Relaxed structures: P63/mmc Ta4AlC3(0001) on I4/mcm Mo5Si3(101)

12 cells of Ta4AlC3(0001) on 2 of Mo5Si3(101), with [1-210] along [010]; the film is strained by +3.0% and +0.0% in the plane and −1.2% along its normal. The learned potential PET-MAD placed the film on the substrate, for up to three pairs of terminations. DFT then relaxed up to 6 Å on each side of the interface, with the rest of the substrate held and the rest of the film rigid, and the same atoms of each slab alone.

The interface (12 Al, 36 C, 60 Mo, 36 Si and 48 Ta atoms), relaxed in r2SCAN+rVV10:
192
Lattice="-6.4112 7.1904 0 -8.0644 -7.1904 0 0 0 38.4" pbc="T T F"
Mo -11.378 -0.784 7.541
Mo -4.14 -0.784 7.541
Si -7.24 -4.31 7.746
Si -6.414 2.881 7.746
Si -10.778 -3.25 7.77
Si -9.952 3.94 7.77
Mo -13.83 0.376 7.902
Mo -6.593 0.376 7.902
Mo -8.537 -2.062 7.994
Mo -7.71 5.128 7.994
Si -9.217 0.384 8.13
Si -1.979 0.384 8.13
Mo -11.35 1.823 8.282
Mo -4.112 1.823 8.282
Mo -5.861 -2.394 8.706
Mo -5.034 4.797 8.706
Mo -9.269 -4.695 9.307
Mo -8.443 2.496 9.307
Si -12.242 -0.183 9.862
Si -5.004 -0.183 9.862
Mo -10.216 -1.67 9.984
Mo -2.979 -1.67 9.984
Si -4.319 -3.845 10.138
Mo -7.559 -0.264 10.065
Mo -0.321 -0.264 10.065
Si -3.492 3.345 10.138
Mo -6.683 -4.996 10.29
Mo -5.856 2.194 10.29
Si -7.972 -2.834 10.475
Si -7.145 4.357 10.475
Mo -10.221 0.913 10.894
Mo -2.984 0.913 10.894
Mo -5.72 -2.192 11.524
Mo -4.893 4.998 11.524
Si -8.789 -5.666 11.926
Si -7.963 1.524 11.926
Mo -10.056 -3.507 12.176
Mo -9.229 3.683 12.176
Si -5.159 -4.601 12.311
Mo -8.378 -1.008 12.291
Mo -1.14 -1.008 12.291
Si -4.333 2.59 12.311
Mo -12.939 0.379 12.402
Mo -5.701 0.379 12.402
Si -10.935 -1.138 12.649
Si -3.697 -1.138 12.649
Mo -7.512 -3.808 13.044
Mo -6.686 3.382 13.044
Mo -10.068 1.04 13.714
Mo -2.83 1.04 13.714
Si -6.646 -1.631 14.108
Si -5.819 5.56 14.108
Mo -4.623 -3.147 14.345
Mo -3.797 4.046 14.352
Si -6.008 -5.335 14.476
Mo -9.212 -1.769 14.499
Mo -1.958 -1.743 14.476
Si -5.197 1.849 14.475
Mo -8.362 -6.421 14.55
Mo -7.52 0.756 14.573
Si -8.771 2.917 14.843
Si -9.627 -4.283 14.886
Mo -11.87 -0.558 15.196
Mo -4.634 -0.551 15.185
Mo -7.348 -3.642 15.919
Mo -6.52 3.543 15.922
Si -9.628 -0.006 16.329
Si -2.404 0.038 16.32
Mo -10.858 2.184 16.489
Mo -3.684 2.216 16.479
Si -6.843 -6.082 16.645
Mo -7.328 -1.064 16.732
Si -6.013 1.103 16.695
Mo -9.194 4.687 16.669
Mo -6.51 6.157 16.726
Si -5.27 -2.609 16.836
Mo -9.993 -2.512 16.753
Si -4.444 4.596 16.892
Mo -9.124 -5.274 17.367
Mo -8.322 1.862 17.362
Mo -11.753 -0.384 18.009
Mo -4.503 -0.44 18.013
Si -7.572 4.002 18.458
Mo -6.216 -4.716 18.67
Si -8.441 -3.235 18.772
Mo -5.545 2.519 18.778
Mo -3.627 -3.179 18.914
Mo -9.181 -0.791 18.944
Mo -1.851 -0.729 18.892
Si -3.152 1.46 18.883
Mo -11.088 -3.181 19.006
Si -7.66 -6.652 19.121
Mo -6.154 -2.205 19.105
Si -6.885 0.324 19.083
Si -10.329 1.468 19.131
Mo -5.572 5.246 19.117
Ta -11.932 0.096 21.095
Ta -7.61 -4.682 21.232
Ta -4.612 -4.062 21.229
Ta -3.649 -1.091 21.212
Ta -7.911 3.804 21.172
Ta -9.754 -2.319 21.3
Ta -8.836 0.735 21.279
Ta -5.777 1.343 21.312
Ta -2.65 1.932 21.341
Ta -4.758 4.257 21.344
Ta -6.913 6.681 21.343
Ta -6.786 -1.567 21.426
C -10.208 -0.455 22.437
C -4.015 0.71 22.436
C -12.349 1.891 22.427
C -9.253 2.548 22.417
C -8.981 -5.879 22.46
C -11.103 -3.482 22.537
C -8.05 -2.906 22.488
C -4.983 -2.263 22.473
C -1.92 -1.694 22.451
C -13.224 -1.084 22.48
C -7.129 0.198 22.55
C -6.181 3.102 22.477
Ta -7.259 -6.473 23.719
Ta -9.373 -4.092 23.74
Ta -6.334 -3.466 23.726
Ta -3.252 -2.891 23.694
Ta -11.532 -1.685 23.725
Ta -8.479 -1.065 23.747
Ta -5.36 -0.444 23.745
Ta -2.287 0.076 23.715
Ta -10.617 1.335 23.698
Ta -7.525 1.936 23.728
Ta -6.56 4.895 23.718
Ta -4.4 2.487 23.753
C -11.937 0.116 25.048
C -7.656 -4.692 25.061
C -4.586 -4.084 25.054
C -9.803 -2.288 25.069
C -6.722 -1.682 25.066
C -3.634 -1.088 25.055
C -8.877 0.726 25.056
C -5.784 1.319 25.071
C -2.682 1.897 25.066
C -7.924 3.725 25.056
C -4.825 4.31 25.057
C -6.96 6.699 25.059
Ta -9.02 -5.884 26.368
Ta -5.936 -5.285 26.368
Ta -11.158 -3.488 26.368
Ta -8.073 -2.888 26.368
Ta -4.988 -2.289 26.368
Ta -1.904 -1.69 26.368
Ta -13.295 -1.091 26.368
Ta -10.21 -0.492 26.368
Ta -7.125 0.108 26.368
Ta -4.041 0.707 26.368
Ta -9.262 2.505 26.368
Ta -6.178 3.104 26.368
C -7.285 -6.486 27.642
C -9.422 -4.089 27.642
C -6.338 -3.49 27.642
C -3.253 -2.891 27.642
C -11.559 -1.693 27.642
C -8.475 -1.093 27.642
C -5.39 -0.494 27.642
C -2.305 0.105 27.642
C -10.612 1.303 27.642
C -7.527 1.903 27.642
C -4.442 2.502 27.642
C -6.579 4.899 27.642
Ta -7.688 -4.693 28.812
Ta -4.604 -4.093 28.812
Ta -9.825 -2.296 28.812
Ta -6.741 -1.697 28.812
Ta -3.656 -1.097 28.812
Ta -0.571 -0.498 28.812
Ta -11.962 0.101 28.812
Ta -8.878 0.7 28.812
Ta -5.793 1.299 28.812
Ta -2.708 1.899 28.812
Ta -7.93 3.696 28.812
Ta -4.845 4.295 28.812
Al -9.037 -5.9 30.983
Al -5.952 -5.301 30.983
Al -11.174 -3.503 30.983
Al -8.089 -2.904 30.983
Al -5.004 -2.304 30.983
Al -1.92 -1.705 30.983
Al -13.311 -1.106 30.983
Al -10.226 -0.507 30.983
Al -7.141 0.092 30.983
Al -4.057 0.692 30.983
Al -9.278 2.489 30.983
Al -6.194 3.088 30.983

The strained slab of P63/mmc Ta4AlC3(0001) alone (12 Al, 36 C and 48 Ta atoms), relaxed in r2SCAN+rVV10:
96
Lattice="-6.4112 7.1904 0 -8.0644 -7.1904 0 0 0 23.04" pbc="T T F"
Ta -7.645 -4.659 6.682
Ta -4.56 -4.06 6.682
Ta -9.782 -2.262 6.682
Ta -6.697 -1.663 6.682
Ta -3.613 -1.063 6.682
Ta -0.528 -0.464 6.682
Ta -11.919 0.135 6.682
Ta -8.834 0.734 6.682
Ta -5.75 1.333 6.682
Ta -2.665 1.932 6.682
Ta -7.887 3.73 6.682
Ta -4.802 4.329 6.682
C -8.999 -5.867 7.817
C -5.915 -5.267 7.817
C -11.136 -3.47 7.817
C -8.052 -2.871 7.817
C -4.967 -2.271 7.817
C -1.883 -1.672 7.817
C -13.273 -1.073 7.817
C -10.189 -0.474 7.817
C -7.104 0.125 7.817
C -4.019 0.725 7.817
C -9.241 2.522 7.817
C -6.157 3.121 7.817
Ta -7.268 -6.474 9.107
Ta -9.405 -4.077 9.107
Ta -6.32 -3.478 9.107
Ta -3.235 -2.879 9.107
Ta -11.542 -1.68 9.107
Ta -8.457 -1.081 9.107
Ta -5.372 -0.482 9.107
Ta -2.288 0.117 9.107
Ta -10.594 1.316 9.107
Ta -7.51 1.915 9.107
Ta -4.425 2.514 9.107
Ta -6.562 4.911 9.107
C -7.67 -4.681 10.44
C -4.585 -4.082 10.44
C -9.807 -2.284 10.44
C -6.722 -1.685 10.44
C -3.637 -1.086 10.44
C -0.553 -0.487 10.44
C -11.944 0.113 10.44
C -8.859 0.712 10.44
C -5.774 1.311 10.44
C -2.69 1.91 10.44
C -7.911 3.708 10.44
C -4.827 4.307 10.44
Ta -9.022 -5.888 11.739
Ta -5.937 -5.288 11.739
Ta -11.159 -3.491 11.739
Ta -8.074 -2.892 11.739
Ta -4.989 -2.292 11.739
Ta -1.905 -1.693 11.739
Ta -13.296 -1.094 11.739
Ta -10.211 -0.495 11.739
Ta -7.127 0.104 11.739
Ta -4.042 0.704 11.739
Ta -9.264 2.501 11.739
Ta -6.179 3.1 11.739
C -7.286 -6.489 13.014
C -9.423 -4.093 13.014
C -6.339 -3.494 13.014
C -3.254 -2.894 13.014
C -11.56 -1.696 13.014
C -8.476 -1.097 13.014
C -5.391 -0.498 13.014
C -2.307 0.102 13.014
C -10.613 1.3 13.014
C -7.528 1.899 13.014
C -4.444 2.499 13.014
C -6.581 4.895 13.014
Ta -7.689 -4.696 14.183
Ta -4.605 -4.097 14.183
Ta -9.826 -2.299 14.183
Ta -6.742 -1.7 14.183
Ta -3.657 -1.101 14.183
Ta -0.573 -0.501 14.183
Ta -11.963 0.098 14.183
Ta -8.879 0.697 14.183
Ta -5.794 1.296 14.183
Ta -2.71 1.895 14.183
Ta -7.931 3.693 14.183
Ta -4.847 4.292 14.183
Al -9.038 -5.903 16.354
Al -5.953 -5.304 16.354
Al -11.175 -3.506 16.354
Al -8.09 -2.907 16.354
Al -5.005 -2.308 16.354
Al -1.921 -1.709 16.354
Al -13.312 -1.109 16.354
Al -10.227 -0.51 16.354
Al -7.143 0.089 16.354
Al -4.058 0.688 16.354
Al -9.28 2.486 16.354
Al -6.195 3.085 16.354

The interface (12 Al, 36 C, 60 Mo, 36 Si and 48 Ta atoms), relaxed in r2SCAN+rVV10:
192
Lattice="-6.4112 7.1904 0 -8.0644 -7.1904 0 0 0 38.4" pbc="T T F"
Mo -9.366 -4.855 7.35
Mo -8.539 2.335 7.35
Mo -11.409 -0.698 7.876
Mo -4.171 -0.698 7.876
Si -7.02 -4.277 7.97
Si -6.194 2.914 7.97
Si -10.895 -3.138 8.176
Si -3.657 -3.138 8.176
Mo -13.845 0.463 8.294
Mo -6.607 0.463 8.294
Mo -8.521 -2.212 8.371
Mo -7.694 4.979 8.371
Si -9.177 0.199 8.522
Si -1.939 0.2 8.522
Mo -11.21 1.764 8.621
Mo -3.972 1.764 8.621
Mo -5.887 -2.353 9.149
Mo -5.06 4.838 9.149
Mo -9.232 -4.745 9.786
Mo -8.405 2.445 9.786
Si -12.215 -0.181 10.247
Si -4.977 -0.181 10.247
Mo -10.198 -1.698 10.388
Mo -2.96 -1.698 10.388
Mo -7.542 -0.26 10.48
Mo -0.305 -0.26 10.48
Si -10.739 3.326 10.53
Si -3.501 3.326 10.53
Mo -6.68 -5.005 10.666
Mo -5.853 2.185 10.666
Si -7.956 -2.831 10.903
Si -7.129 4.36 10.903
Mo -10.218 0.912 11.312
Mo -2.98 0.912 11.312
Mo -5.71 -2.196 11.95
Mo -4.883 4.995 11.95
Si -8.791 -5.686 12.369
Si -7.964 1.505 12.369
Mo -10.068 -3.515 12.586
Mo -9.241 3.676 12.586
Si -5.171 -4.611 12.7
Mo -8.377 -1.016 12.7
Mo -1.139 -1.016 12.7
Si -4.345 2.58 12.7
Mo -12.939 0.379 12.814
Mo -5.701 0.379 12.814
Si -10.935 -1.138 13.061
Si -3.697 -1.138 13.061
Mo -7.512 -3.808 13.456
Mo -6.686 3.382 13.456
Mo -10.068 1.04 14.126
Mo -2.83 1.04 14.126
Si -6.646 -1.633 14.517
Si -5.821 5.554 14.508
Mo -4.631 -3.139 14.786
Mo -3.801 4.05 14.773
Si -6.005 -5.345 14.874
Mo -9.211 -1.782 14.892
Si -5.196 1.834 14.87
Mo -8.37 5.442 14.886
Mo -8.349 -6.442 15
Mo -7.527 0.741 15.013
Si -9.609 -4.308 15.277
Si -8.771 2.912 15.27
Mo -11.864 -0.577 15.577
Mo -4.624 -0.569 15.619
Mo -7.348 -3.653 16.326
Mo -6.505 3.542 16.316
Si -9.587 0.039 16.683
Si -2.373 0.077 16.717
Mo -3.68 2.212 16.839
Mo -10.862 2.201 16.877
Si -6.832 -6.072 17.066
Mo -10 -2.555 17.1
Mo -2.797 -2.472 17.08
Si -5.991 1.064 17.089
Mo -6.468 6.131 17.132
Mo -7.322 -1.129 17.152
Si -5.344 -2.67 17.459
Si -4.518 4.559 17.465
Mo -8.279 1.929 17.834
Mo -9.069 -5.286 17.95
Mo -11.71 -0.43 18.296
Mo -4.643 -0.57 18.584
Si -7.349 4.164 18.804
Si -8.185 -3.153 19.048
Mo -6.138 -4.7 19.069
Mo -5.487 2.499 19.072
Mo -9.206 -0.858 19.188
Mo -1.777 -0.717 19.204
Si -3.198 1.336 19.16
Mo -10.983 -3.3 19.275
Mo -3.613 -3.199 19.262
Si -6.909 0.261 19.342
Si -13.865 0.264 19.383
Si -10.28 1.398 19.405
Ta -6.512 -1.882 21.297
Ta -11.783 -0.056 21.294
Ta -7.505 -4.9 21.431
Ta -3.466 -1.272 21.443
Ta -7.761 3.548 21.37
Ta -4.662 4.053 21.442
Ta -9.595 -2.487 21.49
Ta -8.668 0.525 21.47
Ta -5.602 1.102 21.462
Ta -2.462 1.732 21.52
Ta -10.84 2.905 21.504
Ta -6.814 6.499 21.561
C -7.853 -3.089 22.605
C -4.835 -2.47 22.626
C -13.078 -1.301 22.585
C -10.044 -0.673 22.624
C -6.938 -0.128 22.635
C -3.845 0.516 22.625
C -12.21 1.674 22.638
C -9.082 2.329 22.636
C -6.008 2.893 22.64
C -8.822 -6.108 22.67
C -11.011 -3.669 22.663
C -8.168 5.268 22.664
Ta -9.241 -4.301 23.904
Ta -6.182 -3.681 23.867
Ta -11.396 -1.893 23.875
Ta -8.282 -1.304 23.874
Ta -5.213 -0.694 23.886
Ta -2.125 -0.106 23.915
Ta -13.515 0.483 23.903
Ta -10.44 1.098 23.895
Ta -7.348 1.704 23.877
Ta -4.271 2.287 23.898
Ta -9.5 4.088 23.893
Ta -6.407 4.68 23.893
C -7.507 -4.9 25.222
C -9.642 -2.499 25.221
C -6.561 -1.903 25.214
C -3.487 -1.303 25.231
C -11.777 -0.105 25.226
C -8.706 0.493 25.215
C -5.623 1.09 25.225
C -2.531 1.698 25.232
C -10.846 2.89 25.228
C -7.756 3.485 25.217
C -4.664 4.095 25.223
C -6.804 6.476 25.237
Ta -8.862 -6.105 26.532
Ta -10.999 -3.708 26.532
Ta -7.914 -3.109 26.532
Ta -4.83 -2.509 26.532
Ta -13.136 -1.311 26.532
Ta -10.051 -0.712 26.532
Ta -6.967 -0.113 26.532
Ta -3.882 0.487 26.532
Ta -12.188 1.685 26.532
Ta -9.104 2.284 26.532
Ta -6.019 2.883 26.532
Ta -8.156 5.28 26.532
C -9.263 -4.31 27.806
C -6.179 -3.711 27.806
C -11.4 -1.913 27.806
C -8.316 -1.314 27.806
C -5.231 -0.715 27.806
C -2.147 -0.115 27.806
C -13.537 0.484 27.806
C -10.453 1.083 27.806
C -7.368 1.682 27.806
C -4.284 2.281 27.806
C -9.505 4.079 27.806
C -6.421 4.678 27.806
Ta -7.529 -4.913 28.976
Ta -9.666 -2.516 28.976
Ta -6.582 -1.917 28.976
Ta -3.497 -1.318 28.976
Ta -11.804 -0.119 28.976
Ta -8.719 0.48 28.976
Ta -5.634 1.079 28.976
Ta -2.55 1.678 28.976
Ta -10.856 2.877 28.976
Ta -7.771 3.476 28.976
Ta -4.687 4.075 28.976
Ta -6.824 6.472 28.976
Al -8.878 -6.12 31.147
Al -11.015 -3.723 31.147
Al -7.93 -3.124 31.147
Al -4.846 -2.525 31.147
Al -13.152 -1.326 31.147
Al -10.067 -0.727 31.147
Al -6.983 -0.128 31.147
Al -3.898 0.471 31.147
Al -12.204 1.67 31.147
Al -9.12 2.269 31.147
Al -6.035 2.868 31.147
Al -8.172 5.265 31.147

The interface (12 Al, 36 C, 60 Mo, 36 Si and 48 Ta atoms), relaxed in r2SCAN+rVV10:
192
Lattice="-6.4112 7.1904 0 -8.0644 -7.1904 0 0 0 38.4" pbc="T T F"
Si -7.277 -4.262 7.495
Si -6.451 2.928 7.495
Si -10.8 -3.139 7.626
Si -3.562 -3.139 7.626
Mo -13.956 0.455 7.731
Mo -6.718 0.455 7.731
Mo -8.509 -2.047 7.796
Mo -7.682 5.144 7.796
Si -9.389 0.335 8.018
Si -2.151 0.335 8.018
Mo -11.423 1.905 8.024
Mo -4.186 1.905 8.024
Mo -5.879 -2.402 8.54
Mo -5.052 4.788 8.54
Mo -9.278 -4.715 9.068
Mo -8.451 2.475 9.068
Si -12.231 -0.192 9.473
Si -4.993 -0.192 9.473
Mo -10.207 -1.688 9.771
Mo -2.969 -1.688 9.771
Mo -7.564 -0.228 9.853
Mo -0.326 -0.228 9.853
Si -10.721 3.337 9.893
Si -3.483 3.337 9.893
Mo -6.684 -4.981 10.039
Mo -5.857 2.209 10.039
Si -7.97 -2.841 10.223
Si -7.143 4.35 10.223
Mo -10.241 0.894 10.614
Mo -3.003 0.894 10.614
Mo -5.722 -2.198 11.275
Mo -4.895 4.992 11.275
Si -8.81 -5.668 11.702
Si -7.984 1.523 11.702
Mo -10.062 -3.51 11.931
Mo -9.236 3.68 11.931
Mo -8.38 -1.016 12.051
Mo -1.143 -1.016 12.051
Mo -12.946 0.371 12.143
Mo -5.708 0.371 12.143
Si -11.574 2.582 12.06
Si -4.336 2.582 12.06
Si -10.935 -1.138 12.402
Si -3.697 -1.138 12.402
Mo -7.512 -3.808 12.796
Mo -6.686 3.382 12.796
Mo -10.068 1.04 13.466
Mo -2.83 1.04 13.466
Si -6.646 -1.631 13.861
Si -5.819 5.56 13.861
Mo -4.641 -3.147 14.108
Mo -3.815 4.043 14.108
Si -5.998 -5.348 14.222
Mo -9.203 -1.753 14.222
Mo -1.966 -1.753 14.222
Si -5.171 1.843 14.222
Mo -8.334 -6.426 14.31
Mo -7.494 0.739 14.324
Si -8.778 2.929 14.534
Si -9.623 -4.244 14.556
Mo -4.641 -0.564 14.932
Mo -11.871 -0.575 14.955
Mo -7.354 -3.646 15.637
Mo -6.519 3.555 15.627
Si -9.644 -0.034 16.093
Si -2.418 -0.002 16.051
Mo -10.867 2.196 16.244
Mo -3.667 2.208 16.258
Mo -2.83 -2.505 16.415
Si -13.204 1.106 16.426
Si -5.989 1.11 16.449
Mo -10.053 -2.514 16.494
Mo -7.329 -1.056 16.533
Mo -6.508 6.153 16.488
Si -5.329 -2.628 16.666
Si -4.479 4.586 16.739
Mo -9.14 -5.292 16.936
Mo -8.348 1.895 16.95
Mo -4.465 -0.463 17.749
Mo -11.691 -0.385 17.828
Si -7.544 4.19 18.141
Si -8.383 -3.033 18.331
Mo -6.297 -4.663 18.51
Mo -5.6 2.62 18.511
Mo -3.621 -3.191 18.713
Mo -1.872 -0.649 18.688
Mo -11.044 -3.285 18.834
Mo -9.099 -0.658 18.765
Si -13.925 0.424 18.891
Si -6.652 0.203 19.009
Mo -5.535 5.25 19.017
Mo -6.124 -2.219 19.051
Si -10.502 1.465 19.078
Si -3.63 1.305 19.261
Mo -9.252 -5.142 19.357
Mo -8.153 2.105 19.419
Ta -4.572 -3.929 21.224
Ta -9.753 -2.186 21.248
Ta -3.625 -0.914 21.18
Ta -11.937 0.291 21.18
Ta -7.849 4 21.223
Ta -7.578 -4.502 21.321
Ta -0.507 -0.298 21.299
Ta -5.75 1.512 21.311
Ta -4.74 4.431 21.346
Ta -6.741 -1.42 21.399
Ta -8.881 0.797 21.434
Ta -2.651 2.1 21.495
C -3.208 -2.688 22.428
C -11.469 -1.499 22.436
C -7.213 -6.282 22.474
C -6.275 -3.268 22.501
C -5.313 -0.286 22.487
C -2.272 0.265 22.498
C -10.598 1.492 22.497
C -7.486 2.119 22.499
C -6.489 5.099 22.502
C -9.324 -3.89 22.564
C -8.46 -0.953 22.569
C -4.42 2.669 22.556
Ta -5.869 -5.101 23.744
Ta -4.922 -2.089 23.722
Ta -1.845 -1.487 23.726
Ta -13.225 -0.884 23.724
Ta -9.203 2.719 23.725
Ta -8.939 -5.703 23.775
Ta -11.105 -3.279 23.795
Ta -8.027 -2.699 23.782
Ta -10.176 -0.31 23.754
Ta -7.069 0.309 23.794
Ta -4.004 0.869 23.787
Ta -6.138 3.303 23.755
C -7.605 -4.498 25.1
C -4.529 -3.884 25.077
C -9.755 -2.087 25.103
C -6.657 -1.486 25.096
C -3.573 -0.907 25.089
C -0.494 -0.307 25.085
C -11.895 0.317 25.087
C -8.817 0.916 25.093
C -5.723 1.512 25.098
C -2.632 2.098 25.1
C -7.87 3.903 25.08
C -4.779 4.507 25.092
Ta -7.212 -6.279 26.399
Ta -9.349 -3.882 26.399
Ta -6.264 -3.283 26.399
Ta -3.179 -2.684 26.399
Ta -11.486 -1.485 26.399
Ta -8.401 -0.886 26.399
Ta -5.316 -0.287 26.399
Ta -2.232 0.312 26.399
Ta -10.538 1.511 26.399
Ta -7.453 2.11 26.399
Ta -4.369 2.709 26.399
Ta -6.506 5.106 26.399
C -8.949 -5.675 27.673
C -5.864 -5.076 27.673
C -11.086 -3.278 27.673
C -8.001 -2.679 27.673
C -4.917 -2.08 27.673
C -1.832 -1.48 27.673
C -13.223 -0.881 27.673
C -10.138 -0.282 27.673
C -7.054 0.317 27.673
C -3.969 0.916 27.673
C -9.191 2.714 27.673
C -6.106 3.313 27.673
Ta -7.6 -4.47 28.843
Ta -4.515 -3.871 28.843
Ta -9.737 -2.074 28.843
Ta -6.652 -1.474 28.843
Ta -3.568 -0.875 28.843
Ta -0.483 -0.276 28.843
Ta -11.874 0.323 28.843
Ta -8.79 0.923 28.843
Ta -5.705 1.522 28.843
Ta -2.62 2.121 28.843
Ta -7.842 3.919 28.843
Ta -4.757 4.518 28.843
Al -7.194 -6.265 31.014
Al -9.331 -3.868 31.014
Al -6.247 -3.269 31.014
Al -3.162 -2.669 31.014
Al -11.469 -1.471 31.014
Al -8.384 -0.872 31.014
Al -5.299 -0.273 31.014
Al -2.215 0.327 31.014
Al -10.521 1.525 31.014
Al -7.436 2.124 31.014
Al -4.352 2.723 31.014
Al -6.489 5.12 31.014
